Relaxed surfaces of Sr2FeCrAsO3 (P4/nmm)

Miller indices refer to the conventional cell with roughly a = 3.9 Å, c = 15.7 Å. A slab's termination, or an adsorbate's site, needn't be the most stable one. Unless it was free, the lattice is the bulk crystal's, which may come from another functional.

A (201) slab with CO added as an adsorbate (16 As, 1 C, 16 Cr, 16 Fe, 49 O and 32 Sr atoms, net moment 2.1 μB), relaxed in RPBE with the first 76 atoms held:
130
Lattice="7.96 0 0 3.9717 32.209 0 0 0 23.6522" pbc="T T F"
As 4.93 14.072 6.281
As 8.91 14.071 6.282
Fe 2.955 15.128 6.909
Fe 6.935 15.129 6.909
Sr 5.017 18.352 7.042
Sr 8.997 18.352 7.042
O 0.978 3.859 7.239
O 4.958 3.859 7.239
O 3.029 19.97 7.19
O 7.009 19.97 7.191
Cr 3.11 4.252 7.405
Cr 7.09 4.252 7.405
Sr 5.02 21.813 7.697
Sr 9 21.813 7.697
O 2.981 6.028 7.775
O 6.961 6.028 7.775
Sr 3.03 8.41 8.014
Sr 7.01 8.41 8.015
O 5.021 10.214 8.008
O 9.001 10.214 8.008
O 6.991 26.26 8.042
O 10.971 26.26 8.042
Sr 3.012 11.931 8.081
Sr 6.992 11.931 8.081
O 5.011 24.139 8.056
O 8.991 24.139 8.056
Cr 5.038 25.97 8.11
Cr 9.018 25.97 8.11
As 4.919 29.818 8.316
As 8.898 29.817 8.316
Fe 5.064 15.031 8.56
Fe 9.044 15.031 8.56
As 3.053 16.487 8.828
As 7.034 16.488 8.828
Fe 6.92 30.907 8.837
Fe 10.9 30.904 8.839
Sr 1.046 1.966 8.986
Sr 5.026 1.966 8.986
O 3.035 3.572 9.184
O 7.015 3.572 9.184
O 5.021 19.676 9.185
O 9.001 19.676 9.185
Cr 3.031 19.927 9.216
Cr 7.011 19.927 9.216
Sr 1.046 5.465 9.42
Sr 5.026 5.465 9.42
O 3.031 21.82 9.451
O 7.011 21.82 9.451
O 1.046 7.938 9.727
O 5.026 7.938 9.727
Sr 3.031 24.293 9.757
Sr 7.011 24.293 9.757
Cr 5.025 9.831 9.961
Cr 9.005 9.831 9.961
O 3.036 10.081 9.993
O 7.016 10.081 9.993
O 5.021 26.186 9.993
O 9.001 26.186 9.993
Sr 7.011 27.791 10.192
Sr 10.991 27.791 10.192
As 5.021 13.394 10.4
As 9.001 13.394 10.4
Fe 3.03 14.755 10.585
Fe 7.01 14.755 10.585
Fe 5.033 30.862 10.568
Fe 9.013 30.862 10.568
As 3.05 0.015 10.753
As 7.03 0.015 10.753
Sr 5.032 17.826 10.961
Sr 9.012 17.826 10.961
O 1.056 3.327 11.16
O 5.036 3.327 11.16
Cr 3.046 3.577 11.191
Cr 7.026 3.577 11.191
O 3.042 19.431 11.159
O 7.022 19.431 11.159
O 3.043 5.469 11.41
O 7.024 5.47 11.405
Sr 9.003 21.399 11.444
Sr 5.023 21.403 11.45
Sr 3.031 7.915 11.726
Sr 7.011 7.915 11.725
O 5.031 23.9 11.835
O 9.011 23.886 11.798
O 5.039 10.014 12.035
O 9.019 10.014 12.035
Cr 5.031 25.823 12.037
Cr 9.008 25.802 12.015
O 7.021 26.015 12.05
O 11 26.013 12.048
Sr 3.043 11.496 12.247
Sr 7.022 11.496 12.247
Fe 5.126 14.724 12.302
Fe 9.106 14.723 12.302
As 5.036 29.126 12.327
As 9.015 29.19 12.341
Fe 10.984 30.56 12.5
Fe 7.01 30.594 12.568
As 3.147 15.79 12.848
As 7.127 15.788 12.849
Sr 1.072 1.48 13.031
Sr 5.044 1.466 13.039
Cr 3.015 19.685 13.035
Cr 6.996 19.687 13.036
O 3.048 3.197 13.148
O 7.028 3.204 13.142
Sr 1.056 5.001 13.131
Sr 5.038 4.998 13.132
O 5.053 19.399 13.109
O 9.031 19.396 13.109
O 3.045 21.519 13.089
O 7.027 21.521 13.089
O 1.084 7.399 13.306
O 5.065 7.397 13.306
Sr 3.036 23.877 13.494
Sr 7.023 23.882 13.497
Cr 4.965 9.17 13.741
Cr 8.944 9.171 13.741
O 3.094 9.521 13.922
O 7.074 9.521 13.922
O 9.013 25.712 13.999
O 5.034 25.775 14.042
Sr 7.067 27.342 14.241
Sr 10.969 27.324 14.232
Fe 5.073 30.528 14.191
Fe 9.085 30.285 14.426
As 11.009 31.577 14.661
As 7.13 31.426 14.824
C 9.036 29.119 15.656
O 8.981 28.157 16.399

A (201) slab with CO added as an adsorbate (16 As, 1 C, 16 Cr, 16 Fe, 49 O and 32 Sr atoms, net moment 2 μB), relaxed in RPBE with the first 76 atoms held:
130
Lattice="7.96 0 0 3.9717 32.209 0 0 0 23.6522" pbc="T T F"
As 4.93 14.072 6.281
As 8.91 14.071 6.282
Fe 2.955 15.128 6.909
Fe 6.935 15.129 6.909
Sr 5.017 18.352 7.042
Sr 8.997 18.352 7.042
O 0.978 3.859 7.239
O 4.958 3.859 7.239
O 3.029 19.97 7.19
O 7.009 19.97 7.191
Cr 3.11 4.252 7.405
Cr 7.09 4.252 7.405
Sr 5.02 21.813 7.697
Sr 9 21.813 7.697
O 2.981 6.028 7.775
O 6.961 6.028 7.775
Sr 3.03 8.41 8.014
Sr 7.01 8.41 8.015
O 5.021 10.214 8.008
O 9.001 10.214 8.008
O 6.991 26.26 8.042
O 10.971 26.26 8.042
Sr 3.012 11.931 8.081
Sr 6.992 11.931 8.081
O 5.011 24.139 8.056
O 8.991 24.139 8.056
Cr 5.038 25.97 8.11
Cr 9.018 25.97 8.11
As 4.919 29.818 8.316
As 8.898 29.817 8.316
Fe 5.064 15.031 8.56
Fe 9.044 15.031 8.56
As 3.053 16.487 8.828
As 7.034 16.488 8.828
Fe 6.92 30.907 8.837
Fe 10.9 30.904 8.839
Sr 1.046 1.966 8.986
Sr 5.026 1.966 8.986
O 3.035 3.572 9.184
O 7.015 3.572 9.184
O 5.021 19.676 9.185
O 9.001 19.676 9.185
Cr 3.031 19.927 9.216
Cr 7.011 19.927 9.216
Sr 1.046 5.465 9.42
Sr 5.026 5.465 9.42
O 3.031 21.82 9.451
O 7.011 21.82 9.451
O 1.046 7.938 9.727
O 5.026 7.938 9.727
Sr 3.031 24.293 9.757
Sr 7.011 24.293 9.757
Cr 5.025 9.831 9.961
Cr 9.005 9.831 9.961
O 3.036 10.081 9.993
O 7.016 10.081 9.993
O 5.021 26.186 9.993
O 9.001 26.186 9.993
Sr 7.011 27.791 10.192
Sr 10.991 27.791 10.192
As 5.021 13.394 10.4
As 9.001 13.394 10.4
Fe 3.03 14.755 10.585
Fe 7.01 14.755 10.585
Fe 5.033 30.862 10.568
Fe 9.013 30.862 10.568
As 3.05 0.015 10.753
As 7.03 0.015 10.753
Sr 5.032 17.826 10.961
Sr 9.012 17.826 10.961
O 1.056 3.327 11.16
O 5.036 3.327 11.16
Cr 3.046 3.577 11.191
Cr 7.026 3.577 11.191
O 3.042 19.431 11.159
O 7.022 19.431 11.159
O 3.045 5.465 11.402
O 7.019 5.465 11.401
Sr 5.025 21.407 11.446
Sr 8.999 21.405 11.448
Sr 3.047 7.921 11.725
Sr 7.008 7.917 11.724
O 5.031 23.908 11.836
O 9.008 23.908 11.836
O 5.032 9.979 12.029
O 9.015 10.025 12.044
Cr 5.028 25.828 12.025
Cr 9.007 25.828 12.025
O 7.018 26.025 12.052
O 10.999 26.024 12.051
Sr 3.069 11.489 12.307
Sr 6.996 11.477 12.295
Fe 9.056 14.724 12.292
As 5.01 29.136 12.315
As 8.99 29.136 12.316
Fe 5.095 14.493 12.467
Fe 6.978 30.593 12.588
Fe 10.961 30.592 12.587
As 3.157 15.641 12.831
As 7.023 15.756 12.752
Cr 3.018 19.707 13.033
Cr 6.993 19.692 13.036
Sr 1.078 1.48 13.072
Sr 5.058 1.485 13.072
O 3.051 3.201 13.146
O 7.031 3.202 13.145
Sr 1.056 4.997 13.127
Sr 5.035 5.007 13.129
O 5.041 19.404 13.108
O 9.034 19.397 13.107
O 3.043 21.541 13.086
O 7.025 21.532 13.089
O 1.059 7.381 13.278
O 5.037 7.394 13.306
Sr 3.038 23.892 13.499
Sr 7.019 23.886 13.498
Cr 8.995 9.144 13.728
C 5.064 13.33 13.701
Cr 5.014 9.167 13.754
O 3.041 9.461 13.906
O 7.049 9.465 13.907
O 5.03 25.784 14.038
O 9.012 25.784 14.038
Sr 7.023 27.365 14.189
Sr 11.003 27.367 14.189
Fe 5.106 30.507 14.225
Fe 9.085 30.513 14.222
O 5.039 12.373 14.443
As 7.109 31.536 14.884
As 11.091 31.538 14.881

A (201) slab (16 As, 16 Cr, 16 Fe, 48 O and 32 Sr atoms), relaxed in RPBE with the first 76 atoms held:
128
Lattice="7.96 0 0 3.9717 32.209 0 0 0 23.6522" pbc="T T F"
As 4.93 14.072 6.281
As 8.91 14.071 6.282
Fe 2.955 15.128 6.909
Fe 6.935 15.129 6.909
Sr 5.017 18.352 7.042
Sr 8.997 18.352 7.042
O 0.978 3.859 7.239
O 4.958 3.859 7.239
O 3.029 19.97 7.19
O 7.009 19.97 7.191
Cr 3.11 4.252 7.405
Cr 7.09 4.252 7.405
Sr 5.02 21.813 7.697
Sr 9 21.813 7.697
O 2.981 6.028 7.775
O 6.961 6.028 7.775
Sr 3.03 8.41 8.014
Sr 7.01 8.41 8.015
O 5.021 10.214 8.008
O 9.001 10.214 8.008
O 6.991 26.26 8.042
O 10.971 26.26 8.042
Sr 3.012 11.931 8.081
Sr 6.992 11.931 8.081
O 5.011 24.139 8.056
O 8.991 24.139 8.056
Cr 5.038 25.97 8.11
Cr 9.018 25.97 8.11
As 4.919 29.818 8.316
As 8.898 29.817 8.316
Fe 5.064 15.031 8.56
Fe 9.044 15.031 8.56
As 3.053 16.487 8.828
As 7.034 16.488 8.828
Fe 6.92 30.907 8.837
Fe 10.9 30.904 8.839
Sr 1.046 1.966 8.986
Sr 5.026 1.966 8.986
O 3.035 3.572 9.184
O 7.015 3.572 9.184
O 5.021 19.676 9.185
O 9.001 19.676 9.185
Cr 3.031 19.927 9.216
Cr 7.011 19.927 9.216
Sr 1.046 5.465 9.42
Sr 5.026 5.465 9.42
O 3.031 21.82 9.451
O 7.011 21.82 9.451
O 1.046 7.938 9.727
O 5.026 7.938 9.727
Sr 3.031 24.293 9.757
Sr 7.011 24.293 9.757
Cr 5.025 9.831 9.961
Cr 9.005 9.831 9.961
O 3.036 10.081 9.993
O 7.016 10.081 9.993
O 5.021 26.186 9.993
O 9.001 26.186 9.993
Sr 7.011 27.791 10.192
Sr 10.991 27.791 10.192
As 5.021 13.394 10.4
As 9.001 13.394 10.4
Fe 3.03 14.755 10.585
Fe 7.01 14.755 10.585
Fe 5.033 30.862 10.568
Fe 9.013 30.862 10.568
As 3.05 0.015 10.753
As 7.03 0.015 10.753
Sr 5.032 17.826 10.961
Sr 9.012 17.826 10.961
O 1.056 3.327 11.16
O 5.036 3.327 11.16
Cr 3.046 3.577 11.191
Cr 7.026 3.577 11.191
O 3.042 19.431 11.159
O 7.022 19.431 11.159
O 3.043 5.47 11.401
O 7.023 5.47 11.402
Sr 5.024 21.399 11.45
Sr 9.004 21.399 11.45
Sr 3.031 7.914 11.724
Sr 7.011 7.914 11.725
O 5.03 23.905 11.835
O 9.01 23.905 11.835
O 5.039 10.015 12.035
O 9.019 10.015 12.035
Cr 5.028 25.825 12.025
Cr 9.008 25.825 12.025
O 7.019 26.022 12.05
O 10.999 26.022 12.051
Sr 3.042 11.495 12.246
Sr 7.022 11.495 12.246
Fe 5.126 14.725 12.302
Fe 9.106 14.725 12.302
As 5.01 29.136 12.318
As 8.989 29.136 12.318
Fe 6.978 30.594 12.588
Fe 10.959 30.593 12.587
As 3.147 15.791 12.848
As 7.127 15.791 12.849
Cr 3.022 19.689 13.036
Cr 7.002 19.689 13.036
Sr 1.079 1.477 13.072
Sr 5.059 1.476 13.072
O 3.05 3.213 13.148
O 7.03 3.209 13.147
Sr 1.057 5 13.13
Sr 5.036 5 13.13
O 5.048 19.405 13.11
O 9.027 19.405 13.11
O 3.045 21.529 13.088
O 7.025 21.529 13.088
O 1.083 7.4 13.305
O 5.063 7.399 13.305
Sr 3.039 23.881 13.495
Sr 7.019 23.882 13.496
Cr 4.963 9.172 13.74
Cr 8.943 9.172 13.74
O 3.095 9.522 13.922
O 7.074 9.522 13.922
O 5.032 25.78 14.037
O 9.011 25.78 14.037
Sr 7.024 27.36 14.189
Sr 11.004 27.359 14.19
Fe 5.104 30.512 14.226
Fe 9.083 30.511 14.226
As 7.108 31.549 14.878
As 11.088 31.543 14.879
